Relaxed structures from a DFT study of an O vacancy near the interface of GeO2 on Ge(001)

They can include metastable forms and reference structures, such as a clean host or a free molecule. Learned potentials proposed many of the starting structures, and made any amorphous part.

A periodic cell (Ge124H6O62, charge +2), relaxed in HSE06:
192
Lattice="11.3532 0 0 0 11.3532 0 0.4811 -0.3806 28.5721" pbc="T T T"
O 5.214 4.559 0.085
H 3.959 9.674 0.096
O 1.325 0.879 0.163
O 5.939 0.39 0.362
O 8.61 8.207 0.741
O 3.129 2.794 0.849
H 11.166 5.477 1.067
Ge 7.245 1.278 1.214
Ge 9.79 9.422 1.312
Ge 2.124 7.442 1.377
Ge 4.337 3.944 1.498
Ge 7.442 7.085 1.516
Ge 1.997 1.649 1.623
Ge 10.233 4.39 1.602
Ge 3.824 9.284 1.56
Ge 8.638 11.167 2.627
Ge 3.036 5.601 2.746
Ge 0.201 8.358 2.674
Ge 5.925 2.666 2.802
Ge 0.194 2.776 2.845
Ge 5.763 8.367 2.765
Ge 3.027 11.187 2.901
Ge 8.678 5.598 2.997
Ge 10.06 1.26 4.108
Ge 7.204 9.845 4.144
Ge 1.602 4.223 4.229
Ge 1.469 9.844 4.223
Ge 4.517 1.247 4.253
Ge 7.235 4.122 4.282
Ge 4.435 6.939 4.251
Ge 10.188 7.02 4.263
Ge 3.038 2.74 5.583
Ge 8.694 2.689 5.607
Ge 2.966 8.408 5.594
Ge 8.674 8.456 5.573
Ge 11.429 11.255 5.634
Ge 5.82 5.543 5.689
Ge 0.199 5.588 5.694
Ge 5.886 11.218 5.692
Ge 1.559 1.338 6.986
Ge 10.096 4.138 7.036
Ge 7.268 7.023 7.011
Ge 4.394 9.814 7.037
Ge 7.284 1.314 7.081
Ge 4.396 4.137 7.09
Ge 1.594 7.015 7.092
Ge 10.034 9.852 7.076
Ge 2.969 -0.083 8.41
Ge 8.668 5.593 8.419
Ge 8.66 -0.086 8.529
Ge 0.165 2.738 8.456
Ge 5.839 2.729 8.476
Ge 2.991 5.58 8.506
Ge 5.829 8.411 8.454
Ge 11.485 8.429 8.464
Ge 1.566 9.86 9.849
Ge 4.371 1.324 9.86
Ge 10.103 1.343 9.909
Ge 1.552 4.157 9.908
Ge 7.247 4.203 9.851
Ge 4.426 7.007 9.904
Ge 10.057 7.001 9.876
Ge 7.206 9.849 9.911
Ge 5.745 -0.088 11.3
Ge 11.527 -0.098 11.295
Ge 2.992 2.745 11.318
Ge 8.676 2.822 11.267
Ge 5.823 5.569 11.314
Ge 11.473 5.59 11.297
Ge 8.634 8.419 11.305
Ge 2.994 8.465 11.275
Ge 7.151 1.448 12.592
Ge 1.597 1.291 12.734
Ge 1.565 7.037 12.655
Ge 7.204 7.005 12.735
Ge 10.086 9.847 12.689
Ge 4.385 4.186 12.761
Ge 10.071 4.2 12.761
Ge 4.347 9.868 12.786
Ge 8.584 0.021 13.884
Ge 11.542 2.73 14.092
Ge 2.941 5.644 14.122
Ge 11.537 8.416 14.117
Ge 5.795 2.765 14.187
Ge 8.641 5.646 14.174
Ge 5.749 8.402 14.159
Ge 2.96 -0.077 14.287
Ge 7.26 9.928 15.306
Ge 10.013 1.313 15.368
Ge 1.572 4.172 15.52
Ge 7.201 4.239 15.589
Ge 10.134 7.02 15.573
Ge 4.452 1.307 15.703
Ge 4.247 7.075 15.662
Ge 1.498 9.815 15.694
Ge 9.123 9.023 16.544
Ge 10.858 10.833 16.697
Ge 8.892 2.952 16.777
Ge 5.976 -0.183 16.93
Ge 11.288 5.319 16.911
Ge 3.263 3.096 16.968
Ge 5.591 5.508 16.967
O 10.018 4.17 17.341
Ge 2.868 8.452 17.262
O 4.486 4.247 17.544
H 6.858 0.65 17.86
O 8.321 8.921 18.144
O 10.887 0.231 18.327
O 8.401 2.243 18.34
H 0.52 5.663 18.263
O 6.26 6.318 18.422
Ge 4.598 9.779 18.388
O 2.45 2.706 18.518
O 2.011 7.454 18.541
O 3.857 -0.216 19.288
O 10.567 7.595 19.306
Ge 9.13 8.56 19.628
O 5.353 8.732 19.627
Ge 0.87 8.002 19.749
O 1.095 9.727 19.729
O 6.936 4.055 19.827
Ge 6.304 7.301 19.845
Ge 8.38 3.05 19.861
Ge 11.13 10.857 19.871
Ge 2.708 3.211 20.148
O 9.863 3.876 20.216
O 4.01 4.361 20.369
O 7.894 7.689 20.481
O 9.704 9.999 20.456
O 1.31 3.99 20.846
Ge 3.959 0.351 20.906
O 11.68 0.768 20.927
Ge 5.643 4.445 20.918
O 8.139 1.89 21.146
O 3.113 1.849 21.17
O 5.805 6.199 21.246
O 5.648 0.588 21.325
O 1.09 7.472 21.405
Ge 11.043 3.929 21.484
O 3.27 10.543 22.004
Ge 6.686 1.756 22.073
O 5.87 3.326 22.285
O 5.311 8.566 22.324
O 10.693 5.386 22.356
Ge 11.493 1.076 22.617
O 10.852 2.683 22.701
Ge 11.533 6.838 22.756
Ge 4.162 9.595 23.133
O 10.494 -0.186 23.246
O 7.511 6.924 23.185
Ge 5.753 7.152 23.253
O 10.198 7.879 23.335
O 1.594 1.018 23.605
O 7.269 1.102 23.587
H 4.363 2.938 23.576
O 4.299 6.177 23.571
O 1.361 6.505 23.992
Ge 8.631 7.93 24.069
O 3.014 8.715 24.087
O 8.234 9.865 24.131
O 5.104 10.691 24.128
O 4.067 2.408 24.332
Ge 6.751 -0.319 24.423
Ge 2.98 6.999 24.45
Ge 2.382 2.207 24.564
Ge 9.769 10.787 24.764
O 1.394 3.634 24.866
O 5.761 8.004 24.867
H 9.325 0.603 25.606
O 10.609 9.509 25.562
O 8.388 7.681 25.772
O 6.936 0.023 26.107
O 3.154 6.651 26.155
O 2.147 1.765 26.335
Ge 6.686 7.716 26.304
Ge 0.957 3.46 26.548
O 1.737 10.205 26.543
O 10.766 2.811 26.924
Ge 11.657 9.258 26.943
O 6.326 6.187 26.994
O 0.656 7.554 27.025
O 4.28 -0.081 27.076
Ge 2.579 0.201 27.237
O 6.293 9.022 27.397
Ge 5.934 10.745 27.399
O 1.477 4.782 27.507
Ge 2.028 6.528 27.51
O 8.353 4.265 27.56
Ge 9.543 3.163 28.246
Ge 7.055 5.239 28.289
O 10.865 9.804 28.383
O 8.721 1.625 28.498

A periodic cell (Ge124H6O62, charge +1, net moment 1 μB), relaxed in HSE06:
192
Lattice="11.3532 0 0 0 11.3532 0 0.4811 -0.3806 28.5721" pbc="T T T"
O 1.483 0.678 0.099
O 5.121 4.629 0.09
H 4.115 9.479 0.133
O 5.905 0.49 0.402
O 3.162 2.746 0.842
O 8.613 8.177 0.784
H 11.192 5.427 1.071
Ge 7.256 1.306 1.249
Ge 9.761 9.434 1.326
Ge 2.081 7.439 1.38
Ge 2.015 1.57 1.524
Ge 4.302 3.94 1.502
Ge 10.228 4.344 1.549
Ge 7.441 7.065 1.569
Ge 3.841 9.211 1.595
Ge 2.991 5.584 2.744
Ge 0.194 8.375 2.683
Ge 8.611 11.155 2.655
Ge 0.198 2.71 2.761
Ge 5.927 2.695 2.81
Ge 5.758 8.321 2.826
Ge 3.05 11.165 2.875
Ge 8.713 5.558 2.991
Ge 10.076 1.238 4.095
Ge 4.526 1.233 4.235
Ge 1.577 4.163 4.192
Ge 1.49 9.84 4.219
Ge 7.196 9.822 4.171
Ge 7.254 4.117 4.294
Ge 4.418 6.883 4.269
Ge 10.193 7.008 4.254
Ge 3.039 2.717 5.563
Ge 8.712 2.667 5.601
Ge 2.968 8.384 5.592
Ge 8.683 8.433 5.576
Ge 11.445 11.242 5.629
Ge 5.826 5.515 5.704
Ge 0.203 5.556 5.669
Ge 5.884 11.21 5.695
Ge 1.569 1.324 6.981
Ge 10.104 4.123 7.029
Ge 7.272 7.007 7.012
Ge 4.398 9.796 7.033
Ge 7.3 1.294 7.076
Ge 4.401 4.102 7.085
Ge 1.599 6.98 7.077
Ge 10.051 9.83 7.068
Ge 2.977 -0.099 8.403
Ge 0.179 2.727 8.45
Ge 8.676 5.576 8.412
Ge 8.677 -0.108 8.521
Ge 5.852 2.704 8.471
Ge 3.005 5.558 8.497
Ge 0.145 8.401 8.452
Ge 5.84 8.399 8.451
Ge 7.26 4.182 9.842
Ge 1.579 9.837 9.836
Ge 4.387 1.3 9.854
Ge 10.12 1.325 9.899
Ge 1.57 4.139 9.904
Ge 4.439 6.989 9.894
Ge 10.069 6.981 9.868
Ge 7.225 9.83 9.907
Ge 0.193 -0.118 11.284
Ge 5.765 -0.106 11.294
Ge 3.014 2.726 11.312
Ge 8.693 2.803 11.255
Ge 5.842 5.554 11.302
Ge 11.49 5.575 11.287
Ge 8.654 8.401 11.303
Ge 3.012 8.452 11.264
Ge 7.174 1.427 12.583
Ge 1.58 7.027 12.638
Ge 1.619 1.269 12.724
Ge 10.09 4.181 12.747
Ge 7.222 6.986 12.728
Ge 10.11 9.831 12.685
Ge 4.411 4.169 12.751
Ge 4.367 9.854 12.778
Ge 8.61 0.005 13.879
Ge 11.564 2.711 14.076
Ge 2.963 5.638 14.093
Ge 5.769 8.389 14.149
Ge 11.564 8.404 14.115
Ge 5.824 2.745 14.177
Ge 8.664 5.625 14.162
Ge 2.983 -0.09 14.285
Ge 7.286 9.909 15.297
Ge 10.046 1.293 15.363
Ge 1.603 4.162 15.483
Ge 7.241 4.207 15.581
Ge 10.157 7 15.558
Ge 4.269 7.055 15.64
Ge 4.48 1.298 15.699
Ge 1.532 9.797 15.701
Ge 9.15 9.002 16.534
Ge 10.884 10.81 16.696
Ge 8.94 2.931 16.785
Ge 6.011 -0.195 16.921
Ge 3.292 3.107 16.941
Ge 11.329 5.306 16.886
Ge 5.632 5.496 16.923
O 10.077 4.145 17.335
Ge 2.917 8.44 17.267
O 4.499 4.27 17.53
H 6.903 0.644 17.834
O 8.364 8.914 18.137
H 0.58 5.678 18.221
O 10.875 0.201 18.325
O 8.474 2.205 18.34
O 6.353 6.39 18.29
Ge 4.655 9.762 18.395
O 2.428 2.73 18.454
O 2.054 7.467 18.561
O 3.898 -0.222 19.255
O 10.613 7.581 19.301
Ge 9.159 8.523 19.623
O 5.41 8.726 19.635
O 6.852 3.965 19.687
O 1.102 9.747 19.733
Ge 6.337 7.259 19.797
Ge 0.905 8.02 19.758
Ge 8.33 3.024 19.854
Ge 11.114 10.855 19.887
Ge 2.64 3.204 20.107
O 9.744 3.951 20.258
O 3.976 4.287 20.375
O 7.93 7.629 20.453
O 9.71 9.96 20.466
O 1.226 4.032 20.71
Ge 5.632 4.436 20.848
Ge 3.904 0.38 20.868
O 11.605 0.785 20.934
O 2.913 1.78 21.066
O 8.088 1.853 21.125
O 5.77 6.172 21.097
O 5.563 0.685 21.328
O 1.125 7.504 21.421
Ge 11.003 3.962 21.452
O 3.222 10.528 21.927
Ge 6.643 1.807 22.094
O 5.998 3.439 22.263
O 10.717 5.42 22.358
O 5.302 8.608 22.448
Ge 11.463 1.107 22.634
O 10.842 2.729 22.674
Ge 11.548 6.872 22.758
Ge 4.097 9.676 23.128
O 10.359 -0.103 23.213
O 7.468 7.017 23.28
O 10.207 7.923 23.306
O 7.22 1.115 23.598
Ge 5.761 7.343 23.552
O 1.482 0.968 23.691
O 4.359 6.308 23.822
O 3.824 2.519 23.885
H 4.131 3.417 24.033
O 1.359 6.544 24.022
Ge 8.672 8.005 24.098
O 2.969 8.8 24.103
O 5.02 10.806 24.098
O 8.195 9.898 24.162
Ge 6.679 -0.298 24.44
Ge 2.931 7.112 24.56
Ge 2.33 2.133 24.686
Ge 9.705 10.897 24.763
O 1.387 3.561 24.948
O 5.886 8.253 25.09
H 9.261 0.709 25.608
O 10.546 9.621 25.561
O 8.527 7.651 25.793
O 6.898 0.029 26.121
Ge 11.58 4.246 26.086
O 2.683 1.398 26.211
O 3.046 6.865 26.272
Ge 6.883 7.78 26.451
O 1.728 10.019 26.548
O 10.61 2.928 26.817
O 6.375 6.246 27.019
Ge 11.549 9.309 26.968
O 11.785 7.596 27.11
Ge 2.72 -0.04 27.15
O 4.346 10.684 27.161
O 1.216 4.975 27.382
Ge 6.047 10.672 27.482
O 8.255 4.257 27.606
Ge 1.841 6.613 27.556
O 6.718 9.05 27.622
Ge 9.505 3.159 28.192
Ge 7.006 5.257 28.342
O 10.75 9.883 28.401
O 8.723 1.606 28.513

A periodic cell (Ge124H6O62), relaxed in HSE06:
192
Lattice="11.3532 0 0 0 11.3532 0 0.4811 -0.3806 28.5721" pbc="T T T"
H 4.288 9.376 0.056
O 4.943 4.899 0.173
O 5.77 0.589 0.536
O 8.574 8.261 0.82
O 3.138 2.848 0.873
H 11.149 5.441 1.001
Ge 7.178 1.379 1.288
Ge 2.014 7.436 1.286
Ge 9.773 9.484 1.349
Ge 1.953 1.663 1.466
Ge 10.168 4.379 1.499
Ge 3.836 9.193 1.491
Ge 4.247 4.05 1.557
Ge 7.449 7.145 1.687
Ge 8.581 11.211 2.642
Ge 0.186 8.389 2.683
Ge 3.027 11.188 2.731
Ge 0.15 2.766 2.751
Ge 5.897 2.788 2.832
Ge 2.914 5.655 2.777
Ge 5.716 8.383 2.864
Ge 8.739 5.602 3.025
Ge 10.048 1.276 4.088
Ge 4.473 1.263 4.17
Ge 1.52 4.206 4.204
Ge 1.506 9.88 4.167
Ge 7.171 9.882 4.175
Ge 7.248 4.173 4.311
Ge 4.381 6.929 4.285
Ge 10.207 7.043 4.285
Ge 3 2.734 5.535
Ge 8.693 2.697 5.605
Ge 2.947 8.432 5.596
Ge 8.66 8.466 5.568
Ge 11.442 11.263 5.592
Ge 0.183 5.584 5.708
Ge 5.8 5.552 5.707
Ge 5.839 11.267 5.671
Ge 1.554 1.335 6.969
Ge 10.085 4.137 7.044
Ge 7.259 7.03 7.009
Ge 4.39 9.827 7.028
Ge 10.05 9.85 7.048
Ge 7.274 1.318 7.067
Ge 4.381 4.108 7.065
Ge 1.596 7.009 7.085
Ge 2.962 -0.088 8.4
Ge 0.168 2.73 8.445
Ge 8.654 5.586 8.415
Ge 5.83 8.418 8.444
Ge 8.664 -0.097 8.5
Ge 5.832 2.718 8.466
Ge 2.999 5.565 8.488
Ge 11.482 8.415 8.452
Ge 4.381 1.299 9.85
Ge 7.249 4.18 9.843
Ge 1.576 9.836 9.835
Ge 10.115 1.319 9.887
Ge 1.566 4.137 9.895
Ge 4.44 6.988 9.883
Ge 10.06 6.981 9.864
Ge 7.227 9.829 9.898
Ge 8.691 2.789 11.246
Ge 5.762 -0.118 11.284
Ge 11.537 -0.128 11.278
Ge 3.004 2.715 11.305
Ge 5.836 5.55 11.299
Ge 11.481 5.564 11.28
Ge 3.008 8.435 11.259
Ge 8.651 8.394 11.301
Ge 7.192 1.39 12.572
Ge 1.579 7.002 12.633
Ge 1.617 1.248 12.719
Ge 4.41 4.148 12.736
Ge 10.093 4.157 12.743
Ge 7.225 6.97 12.725
Ge 10.12 9.808 12.685
Ge 4.372 9.83 12.77
Ge 8.617 -0.037 13.889
Ge 5.837 2.712 14.137
Ge 11.562 2.679 14.08
Ge 2.952 5.595 14.084
Ge 5.772 8.364 14.148
Ge 11.578 8.382 14.118
Ge 8.669 5.6 14.154
Ge 2.98 -0.128 14.275
Ge 7.305 9.859 15.314
Ge 10.06 1.241 15.371
Ge 1.619 4.105 15.494
Ge 7.248 4.157 15.548
Ge 10.175 6.963 15.548
Ge 4.509 1.256 15.648
Ge 4.265 7.008 15.612
Ge 1.55 9.757 15.726
Ge 9.167 8.943 16.561
Ge 10.891 10.759 16.726
Ge 8.938 2.882 16.765
Ge 3.324 3.015 16.924
Ge 11.341 5.261 16.876
Ge 5.631 5.441 16.868
Ge 6.009 11.118 16.903
O 10.072 4.11 17.288
Ge 2.943 8.37 17.281
O 4.489 4.232 17.499
H 6.894 0.614 17.815
O 6.387 6.417 18.148
H 0.582 5.617 18.217
O 8.429 8.806 18.174
O 8.473 2.165 18.317
O 10.843 0.11 18.365
O 2.539 2.422 18.395
Ge 4.695 9.696 18.387
O 2.095 7.374 18.559
O 10.676 7.441 19.335
O 3.959 11.035 19.275
O 6.752 3.903 19.544
O 5.527 8.71 19.607
Ge 6.365 7.187 19.719
Ge 9.209 8.362 19.663
O 1.123 9.647 19.668
Ge 8.259 3.031 19.805
Ge 0.961 7.92 19.788
Ge 11.124 10.727 19.911
Ge 2.627 2.897 20.07
O 9.64 4.017 20.194
O 3.842 4.127 20.257
O 7.964 7.427 20.423
O 1.12 3.654 20.483
O 9.75 9.8 20.505
Ge 5.496 4.384 20.682
Ge 4.023 0.165 20.935
O 5.622 6.107 20.883
O 11.641 0.613 20.981
O 2.961 1.532 21.098
O 8.043 1.907 21.115
O 5.648 0.65 21.334
Ge 10.959 3.819 21.317
O 1.221 7.485 21.457
O 3.614 10.139 21.909
Ge 6.591 1.903 22.079
O 5.869 3.493 22.135
O 10.969 5.275 22.242
O 10.598 2.603 22.502
Ge 11.328 1.032 22.642
O 5.798 8.305 22.614
Ge 0.513 6.633 22.816
Ge 4.548 9.417 23.192
O 10.287 -0.186 23.27
O 1.363 1.128 23.684
O 6.996 1.557 23.719
O 3.297 3.125 23.697
O 1.869 6.201 23.824
O 7.837 6.293 23.821
Ge 6.265 7.098 23.831
O 10.58 7.371 23.788
O 4.813 6.087 24.057
O 5.125 10.778 24.117
H 3.911 3.704 24.157
O 3.372 8.563 24.156
O 7.994 10.409 24.549
Ge 6.624 0.12 24.619
Ge 2.008 2.441 24.637
Ge 3.305 6.874 24.576
O 0.753 3.641 24.838
Ge 9.384 6.485 24.786
Ge 9.595 -0.284 24.874
O 6.207 8.22 25.173
H 9.6 1.046 25.604
O 10.338 9.775 25.75
Ge 11.019 4.535 25.883
O 2.715 1.737 26.08
O 8.803 7.454 26.165
O 6.467 0.68 26.263
O 3.12 6.605 26.295
O 1.605 10.435 26.361
Ge 7.18 8.003 26.584
O 10.195 3.189 26.688
O 0.625 7.853 26.86
Ge 11.575 9.533 26.919
Ge 2.646 0.292 27.042
O 0.724 5.208 27.147
Ge 1.748 6.626 27.409
O 6.35 6.693 27.374
O 4.185 10.858 27.351
O 6.927 9.488 27.478
Ge 5.931 10.954 27.511
O 8.023 4.401 27.693
Ge 9.29 3.288 28.189
O 1.806 0.667 28.523
O 8.587 1.703 28.526
Ge 6.884 5.466 28.497
O 10.955 9.91 28.511

A periodic cell (Ge124H6O62, charge -1, net moment 1 μB), relaxed in HSE06:
192
Lattice="11.3532 0 0 0 11.3532 0 0.4811 -0.3806 28.5721" pbc="T T T"
H 4.406 9.254 0.123
O 5.048 4.824 0.153
O 5.856 0.529 0.586
O 3.181 2.83 0.877
O 8.59 8.245 0.865
H 11.187 5.458 1.076
Ge 7.237 1.374 1.312
Ge 2.053 7.438 1.301
Ge 1.977 1.654 1.446
Ge 9.775 9.482 1.356
Ge 4.299 4.037 1.54
Ge 10.2 4.375 1.51
Ge 3.879 9.16 1.536
Ge 7.451 7.107 1.659
Ge 0.217 8.394 2.674
Ge 3.06 11.183 2.719
Ge 8.618 11.205 2.677
Ge 0.187 2.764 2.752
Ge 5.929 2.778 2.841
Ge 2.96 5.649 2.766
Ge 5.753 8.347 2.892
Ge 8.749 5.586 3.02
Ge 10.091 1.274 4.101
Ge 4.498 1.256 4.169
Ge 1.565 4.2 4.196
Ge 1.533 9.881 4.163
Ge 7.201 9.865 4.188
Ge 7.274 4.165 4.323
Ge 4.411 6.903 4.304
Ge 10.22 7.043 4.266
Ge 3.032 2.73 5.538
Ge 8.722 2.692 5.611
Ge 2.971 8.425 5.591
Ge 8.692 8.46 5.575
Ge 0.126 11.261 5.601
Ge 5.83 5.538 5.727
Ge 0.209 5.585 5.685
Ge 5.86 11.256 5.671
Ge 1.582 1.339 6.974
Ge 10.113 4.143 7.038
Ge 7.285 7.03 7.015
Ge 4.408 9.823 7.028
Ge 7.296 1.312 7.066
Ge 4.405 4.1 7.076
Ge 1.613 7.006 7.079
Ge 10.078 9.849 7.052
Ge 2.985 -0.086 8.402
Ge 0.192 2.736 8.445
Ge 8.681 5.588 8.416
Ge 5.851 8.419 8.445
Ge 8.686 -0.098 8.5
Ge 5.856 2.712 8.472
Ge 3.017 5.566 8.486
Ge 0.152 8.413 8.454
Ge 7.27 4.183 9.84
Ge 1.594 9.841 9.834
Ge 4.399 1.302 9.855
Ge 10.134 1.325 9.884
Ge 1.585 4.145 9.898
Ge 4.457 6.992 9.881
Ge 10.079 6.986 9.868
Ge 7.245 9.834 9.9
Ge 8.71 2.796 11.244
Ge 0.2 -0.122 11.277
Ge 5.78 -0.112 11.287
Ge 3.02 2.723 11.309
Ge 5.855 5.556 11.295
Ge 11.498 5.572 11.283
Ge 3.026 8.444 11.255
Ge 8.668 8.4 11.304
Ge 7.208 1.402 12.569
Ge 1.591 7.02 12.631
Ge 1.625 1.26 12.72
Ge 4.426 4.163 12.735
Ge 10.106 4.165 12.742
Ge 7.238 6.978 12.726
Ge 10.132 9.82 12.687
Ge 4.384 9.84 12.769
Ge 8.629 -0.022 13.89
Ge 5.856 2.729 14.134
Ge 11.565 2.688 14.082
Ge 2.965 5.617 14.076
Ge 0.237 8.396 14.122
Ge 5.782 8.374 14.145
Ge 8.683 5.608 14.155
Ge 2.989 -0.114 14.271
Ge 7.313 9.871 15.308
Ge 10.058 1.26 15.384
Ge 1.624 4.129 15.476
Ge 4.521 1.273 15.634
Ge 7.262 4.173 15.556
Ge 4.267 7.035 15.612
Ge 10.186 6.973 15.552
Ge 1.554 9.782 15.727
Ge 9.173 8.954 16.558
Ge 10.89 10.775 16.73
Ge 8.937 2.894 16.798
Ge 6.018 -0.214 16.892
Ge 3.334 3.044 16.888
Ge 11.352 5.271 16.883
Ge 5.638 5.467 16.857
O 10.091 4.112 17.297
Ge 2.946 8.407 17.283
O 4.498 4.252 17.476
H 6.909 0.641 17.793
O 6.382 6.443 18.139
H 0.602 5.634 18.218
O 8.424 8.823 18.163
O 8.443 2.18 18.34
O 2.524 2.479 18.349
O 10.808 0.135 18.361
Ge 4.695 9.743 18.386
O 2.089 7.428 18.555
O 10.677 7.483 19.308
O 3.962 11.086 19.262
O 6.764 3.944 19.575
O 5.537 8.75 19.585
Ge 6.353 7.217 19.71
Ge 9.199 8.374 19.657
O 1.093 9.702 19.66
Ge 8.244 3.028 19.848
Ge 0.955 7.969 19.794
Ge 11.079 10.761 19.918
Ge 2.602 2.97 20.021
O 9.656 3.966 20.2
O 3.863 4.143 20.243
O 1.11 3.756 20.404
O 7.955 7.434 20.403
O 9.715 9.817 20.5
Ge 5.504 4.426 20.707
Ge 3.954 0.254 20.917
O 5.58 6.156 20.866
O 11.511 0.666 20.994
O 2.839 1.576 21.021
O 8.004 1.929 21.172
O 5.569 0.759 21.322
Ge 10.988 3.864 21.322
O 1.224 7.529 21.448
O 3.458 10.288 21.913
Ge 6.542 1.945 22.136
O 10.933 5.365 22.141
O 5.874 3.562 22.174
O 10.758 2.698 22.585
O 5.568 8.444 22.559
Ge 11.294 1.046 22.686
Ge 11.728 6.752 22.798
Ge 4.361 9.54 23.201
O 10.102 -0.032 23.298
O 7.556 6.437 23.578
O 10.386 7.526 23.59
O 1.359 0.925 23.678
O 3.528 2.716 23.65
Ge 6.019 7.191 23.73
O 6.956 1.551 23.76
H 3.899 3.555 23.938
O 4.553 6.19 23.939
O 1.66 6.311 23.9
O 3.154 8.696 24.125
O 5.031 10.854 24.13
Ge 2.188 2.158 24.619
Ge 9.169 6.49 24.567
Ge 3.119 7.006 24.573
O 7.92 10.389 24.632
Ge 6.554 0.118 24.665
Ge 9.539 -0.314 24.934
O 1.145 3.457 25.006
O 5.936 8.224 25.163
O 10.498 9.767 25.619
H 9.527 0.942 25.783
Ge 11.285 4.416 25.911
O 8.661 7.609 25.927
O 2.911 1.334 25.98
O 6.386 0.656 26.317
O 3.046 6.833 26.308
Ge 7.06 7.987 26.462
O 1.718 10.078 26.597
O 10.428 3.036 26.777
Ge 11.509 9.394 26.959
Ge 2.677 0.068 27.116
O 11.758 7.683 27.114
O 1.013 5.027 27.294
O 6.365 6.603 27.281
Ge 1.745 6.589 27.473
O 6.884 9.415 27.473
O 4.211 10.722 27.576
Ge 5.947 10.895 27.573
O 8.147 4.372 27.663
Ge 9.408 3.242 28.162
Ge 6.963 5.425 28.415
O 1.806 0.66 28.513
O 10.791 9.935 28.466
O 8.641 1.692 28.556
